Relaxed structures: amorphous Co81Nb11P8

A learned potential made each cell by melting and quenching, and DFT then relaxed it at 0 K.

A cell of the glass, with its volume free (Co81Nb11P8), relaxed in r2SCAN:
100
Lattice="10.5297 0 0 0 10.5297 0 0 0 10.5297" pbc="T T T"
Co 1.52 10.235 0.046
Co 5.997 6.087 0.053
Co 5.556 2.16 0.154
Co 0.91 1.985 0.406
Co 9.617 10.312 0.356
Co 3.433 1.357 0.463
Co 1.611 5.378 0.476
Co 3.931 5.289 0.792
Co 9.17 7.905 0.849
Co 5.458 10.122 0.826
Co 10.197 4.013 0.98
Co 8.195 5.788 1.34
Co 9.129 1.949 1.481
Co 6.143 4.23 1.517
Co 0.817 8.625 1.552
Co 4.832 7.533 1.793
P 4.301 3.149 1.861
Co 2.194 3.537 1.924
Co 3.356 9.504 1.913
P 6.995 2.219 1.988
Co 7.069 8.106 1.986
Co 10.514 6.349 2.091
Co 7.575 10.443 2.097
Co 2.507 7.071 2.186
Co 0.154 0.52 2.34
Co 2.329 1.014 2.404
Co 4.997 1.107 2.599
P 6.585 5.914 2.793
Co 9.38 9.14 2.78
Co 0.213 2.861 3.039
P 1.667 5.265 3.101
Nb 8.414 3.971 3.19
Nb 4.201 5.278 3.41
Co 5.52 9.56 3.415
Co 5.906 3.166 3.813
Co 1.408 9.607 3.756
Co 3.495 2.405 3.9
Co 3.686 8.041 3.926
Nb 8.675 6.84 3.994
Co 0.921 7.401 4.007
Co 7.278 1.193 4.094
Co 6.028 7.45 4.259
Co 1.278 1.424 4.504
Co 0.024 5.135 4.455
Co 7.601 9.314 4.534
Co 3.439 10.498 4.509
Co 9.516 0.556 4.6
P 10.009 8.886 4.849
Co 1.801 3.63 5.005
Co 6.614 5.112 4.994
Co 9.884 2.922 5.28
Co 2.4 5.934 5.368
Co 4.222 4.001 5.508
Nb 5.24 1.491 5.636
Co 7.459 2.944 5.852
Co 8.76 5.018 5.9
Co 2.777 8.516 5.93
Co 5.295 9.196 5.858
Nb 4.864 6.417 6.223
Co 2.874 1.903 6.275
Co 7.213 0.219 6.398
Nb 1.111 10.355 6.364
Co 7.79 7.048 6.545
Nb 0.243 7.169 6.487
Co 0.505 4.66 6.785
Co 9.079 9.313 6.757
Co 9.187 1.286 6.906
Co 0.712 2.331 7.165
P 5.472 3.578 7.191
Co 3.656 10.458 7.239
P 2.668 6.915 7.415
Nb 2.844 4.154 7.582
Co 9.107 3.472 7.675
Co 7.08 4.934 7.725
Co 6.866 8.775 7.804
Co 4.343 8.381 7.978
Co 9.389 5.726 8.143
Co 7.04 2.174 8.238
Co 1.849 8.88 8.269
P 5.981 6.739 8.399
Co 4.392 1.937 8.486
Co 0.108 0.234 8.645
Co 8.276 0.04 8.654
Co 5.798 0.05 8.838
Co 2.146 1.484 8.785
Co 1.224 6.174 8.79
Co 3.92 6.067 9.017
Nb 10.014 8.357 9.025
Co 0.523 3.847 9.214
Co 9.494 2.052 9.525
Co 5.256 4.064 9.454
Co 7.886 6.893 9.507
Co 3.646 10.041 9.634
Co 2.891 3.506 10.075
Nb 7.898 4.012 10.142
Co 5.374 8.246 10.065
Co 9.984 5.994 10.324
Nb 2.675 7.725 10.376
Co 7.481 9.218 10.373
Co 7.49 1.07 10.519

A cell of the glass, with its volume free (Co81Nb11P8), relaxed in r2SCAN:
100
Lattice="10.5132 0 0 0 10.5132 0 0 0 10.5132" pbc="T T T"
Co 0.306 7.538 0.041
Co 4.458 3.218 0.062
Co 8.444 4.328 0.282
Co 2.72 7.735 0.267
Nb 7.024 10.481 0.275
Co 6.773 7.988 0.509
Co 8.845 6.662 0.631
Co 5.93 5.301 0.662
Co 6.769 2.712 0.97
P 4.776 7.195 0.998
Co 4.834 1.049 1.136
Co 8.982 1.614 1.271
Co 2.672 2.035 1.449
Co 3.067 4.749 1.44
Co 2.92 9.96 1.439
Nb 9.193 9.368 1.608
Co 0.811 0.523 1.745
Nb 0.463 3.338 1.816
Co 1.032 6.24 2.102
Co 1.076 8.564 2.068
Co 9.359 5.149 2.265
Nb 5.275 9.43 2.423
Nb 4.841 3.143 2.69
Co 6.995 4.568 2.657
Nb 7.26 7.044 2.706
Co 3.319 7.692 2.686
Co 6.979 1.111 2.806
Co 4.917 5.807 2.953
Co 8.426 2.968 3.241
Co 9.744 7.284 3.317
Co 9.566 0.829 3.415
Co 3.367 0.842 3.454
Co 2.48 3.284 3.516
Co 2.693 5.553 3.581
Co 7.62 9.539 3.748
P 1.142 1.653 3.768
Co 1.383 9.993 3.867
Co 0.469 5.079 4.165
Co 1.514 7.561 4.313
Co 8.706 5.294 4.49
Co 5.718 8.139 4.512
Co 5.507 0.294 4.584
Co 3.408 9.162 4.598
Co 9.814 9.239 4.58
Co 6.291 2.931 4.705
Co 10.131 2.97 4.815
Co 6.356 5.529 4.859
P 4.158 2.22 5.126
Co 4.014 6.754 5.058
Co 4.202 4.413 5.158
Co 7.988 7.621 5.197
Nb 8.021 1.006 5.43
Co 0.27 0.898 5.731
Co 1.955 3.109 5.809
Co 8.154 3.571 5.897
Co 2.005 5.476 5.87
Nb 10.355 6.955 6.169
Co 1.117 9.273 6.155
Co 6.729 9.43 6.328
Nb 2.938 0.49 6.503
P 4.586 8.732 6.478
Co 2.583 7.699 6.64
Co 5.582 1.462 6.714
Co 10.364 4.358 6.706
Co 8.112 5.805 6.747
Co 6.039 4.225 6.875
Co 5.995 6.925 6.884
Co 9.285 9.705 6.904
Co 3.828 5.662 7.238
Co 9.556 1.975 7.515
P 8.114 7.904 7.494
P 7.196 2.438 7.691
Co 1.359 2.343 7.876
Nb 3.899 3.189 7.875
Co 0.69 0.191 8.106
Co 1.715 4.67 8.086
Co 4.851 10.211 8.064
Co 7.502 0.25 8.152
Co 8.486 4.208 8.278
Co 0.281 8.373 8.261
Co 4.237 7.629 8.608
Co 2.555 9.209 8.568
P 5.461 5.554 8.676
Co 1.891 6.838 8.696
Co 6.394 8.627 8.75
Co 9.859 6.091 8.795
Co 7.452 6.347 9.189
Co 5.641 1.528 9.333
Co 10.385 3.699 9.36
Co 6.47 3.798 9.381
Co 8.779 8.59 9.522
P 9.402 0.176 9.628
Nb 3.013 0.937 9.639
Co 8.293 2.118 9.636
Co 3.547 5.477 9.775
Co 2.172 3.37 10.061
Co 0.444 1.643 10.204
Co 4.596 9.364 10.306
Co 0.995 9.688 10.326
Co 1.088 5.378 10.499

A cell of the glass, with its volume free (Co81Nb11P8), relaxed in r2SCAN:
100
Lattice="10.5176 0 0 0 10.5176 0 0 0 10.5176" pbc="T T T"
Co 7.156 1.654 0.086
Co 2.877 3.172 0.137
Co 5.002 7.854 0.087
Co 0.576 9.058 0.056
Co 8.481 10.004 0.264
Co 2.065 0.7 0.36
Co 2.646 7.557 0.391
Co 8.941 7.817 0.503
Co 10.276 0.843 0.729
Co 1.989 5.299 0.81
Co 8.948 5.578 0.97
Co 6.856 6.772 1.064
Co 4.078 9.755 1.222
Co 5.068 3.19 1.281
Co 1.048 2.783 1.526
Co 4.546 5.668 1.537
Co 0.379 7.087 1.475
Co 8.891 3.19 1.579
Co 6.87 4.588 1.655
Co 5.761 0.793 1.865
Nb 6.9 8.972 2.162
Co 8.347 0.724 2.301
Nb 3.269 1.624 2.341
Nb 1.938 9.233 2.313
Co 9.772 9.245 2.39
Co 4.431 7.807 2.533
Co 2.383 6.572 2.721
Co 6.916 2.5 2.751
Co 2.978 4.215 2.795
Nb 0.161 4.761 2.764
Co 0.552 0.857 2.923
Co 8.677 6.933 2.925
Co 6.355 6.378 3.369
P 4.516 9.931 3.498
P 9.463 2.547 3.569
Co 5.4 4.088 3.56
Co 0.392 7.361 3.709
Co 8.02 4.586 3.827
Co 6.653 0.137 4.026
Co 4.945 1.719 4.223
Co 1.582 2.792 4.205
Co 4.106 6.139 4.168
Co 2.632 0.311 4.296
Co 9.157 0.447 4.464
Co 8.412 8.738 4.593
Co 2.988 8.435 4.733
Co 0.518 9.358 4.75
Co 1.666 5.255 4.752
Co 7.517 2.518 4.977
Co 9.758 5.853 4.998
Nb 5.683 8.231 5.107
Co 3.656 4.032 5.181
P 0.75 0.931 5.283
Co 10.253 3.651 5.427
Co 7.71 6.598 5.407
Co 5.849 5.196 5.639
P 1.288 7.233 5.659
Co 3.064 1.933 5.912
Co 4.524 10.512 6.035
Nb 7.187 0.132 6.328
Co 8.156 4.369 6.431
Co 3.216 6.324 6.366
Co 9.812 7.802 6.39
Co 9.075 1.865 6.528
Nb 5.475 2.685 6.538
Co 2.127 10.204 6.733
Co 1.983 3.908 6.786
Co 9.927 10.118 6.828
P 3.747 8.474 6.936
Co 0.287 5.548 7.121
Co 7.747 8.326 7.108
Co 0.818 1.917 7.16
Co 6.043 6.689 7.492
Co 4.315 4.739 7.703
Co 5.604 9.001 7.944
P 6.639 4.485 8.028
Co 9.885 3.646 8.073
Nb 1.421 7.855 8.098
Co 7.502 2.344 8.179
Co 5.546 0.894 8.426
Nb 3.162 1.958 8.352
Nb 8.61 6.209 8.567
Co 9.487 0.919 8.746
Co 3.882 6.969 8.694
Co 7.592 10.244 8.655
Co 1.947 5.038 8.806
Co 9.516 8.766 8.778
Co 1.044 10.503 8.801
Nb 3.459 9.669 9.265
Co 5.337 3.176 9.383
Co 0.944 2.35 9.497
Co 7.123 8.033 9.546
Co 5.876 5.72 9.718
Co 0.25 6.612 9.762
Co 7.733 4.114 9.982
P 3.848 5.013 9.972
P 9.239 2.571 10.077
Co 6.006 9.997 10.306
Co 0.027 4.367 10.403
Co 4.474 1.29 10.494

A cell of the glass, with its volume free (Co81Nb11P8), relaxed in r2SCAN:
100
Lattice="10.517 0 0 0 10.517 0 0 0 10.517" pbc="T T T"
Co 3.772 0.518 0.201
Co 0.151 5.257 0.161
Co 1.019 7.93 0.406
Co 6.002 0.371 0.647
Co 8.906 3.279 0.624
Co 6.846 6.377 0.563
Co 9.254 7.396 0.602
Co 4.537 2.738 0.678
Co 5.707 8.441 0.738
Co 7.891 9.341 0.719
Nb 2.512 4.721 0.834
Co 4.965 5.092 1.165
Co 10.112 10.03 1.182
Co 3.315 7.219 1.338
Co 2.311 2.23 1.526
Co 6.55 2.784 1.775
Co 8.176 1.033 1.898
Co 8.973 5.482 1.974
Nb 2.099 10.218 1.951
Co 0.211 3.819 2.091
Co 10.457 1.541 2.153
P 6.9 4.858 2.329
Co 4.261 9.183 2.302
Co 0.88 6.269 2.366
Co 7.613 7.565 2.394
P 0.391 8.486 2.534
Co 4.481 1.081 2.571
Co 6.57 9.881 2.783
Nb 4.342 3.591 3.144
Co 8.874 9.485 3.091
Co 8.53 3.265 3.248
Co 3.167 5.955 3.252
Nb 5.395 6.694 3.279
Co 1.926 4.085 3.558
P 6.403 1.739 3.684
Co 2.282 1.771 3.771
Co 2.233 8.122 3.768
Co 10.167 4.824 4.131
Co 7.757 5.691 4.245
Co 8.721 0.989 4.253
Nb 9.681 7.278 4.276
Co 0.108 2.475 4.354
P 4.986 8.918 4.351
Co 3.201 10.256 4.408
Nb 0.512 10.287 4.539
Co 6.208 3.982 4.681
Co 7.15 8.087 4.683
Co 1.572 6.164 4.929
Co 6.576 10.453 5.117
Nb 4.387 1.779 5.44
Co 3.858 4.79 5.398
Co 3.796 7.253 5.528
Co 8.839 9.426 5.529
Co 7.295 2.154 5.741
Co 8.764 3.883 5.786
Co 6.041 6.068 5.936
Co 1.856 1.236 6.066
Nb 1.532 3.795 6.106
Co 2.214 9.109 6.24
Co 0.17 8.066 6.363
Co 4.632 9.589 6.423
Co 9.932 2.014 6.525
Co 10.235 5.615 6.454
Co 8.154 7.012 6.648
Co 8.334 0.54 7.058
Co 6.898 9.124 7.095
Nb 5.794 3.779 7.162
Co 1.866 6.58 7.152
Co 5.942 0.865 7.284
Co 0.244 10.4 7.439
Co 3.442 2.983 7.466
Co 3.961 5.694 7.574
P 5.543 7.55 7.582
P 8.316 5.043 7.661
P 9.009 8.857 7.672
Co 3.516 8.103 7.964
Nb 3.132 0.318 8.087
Co 1.088 2.062 8.178
Co 7.832 2.562 8.194
Co 9.953 3.781 8.493
Co 6.452 5.831 8.527
Co 1.739 4.503 8.639
Co 1.398 8.737 8.592
Nb 10.214 6.782 8.699
Co 5.29 9.526 9.076
Co 7.45 10.494 9.148
Co 5.229 1.88 9.156
Co 7.555 7.912 9.273
Co 9.583 1.324 9.414
Co 4.282 4.408 9.409
Co 2.338 6.577 9.539
Co 9.794 9.362 9.584
Co 2.806 2.464 9.681
Co 4.682 6.877 9.847
Co 8.449 5.328 9.907
Co 1.232 0.332 10.025
Co 6.501 3.92 10.018
Co 3.169 8.899 10.219
P 7.371 1.894 10.323
Co 0.626 2.843 10.438
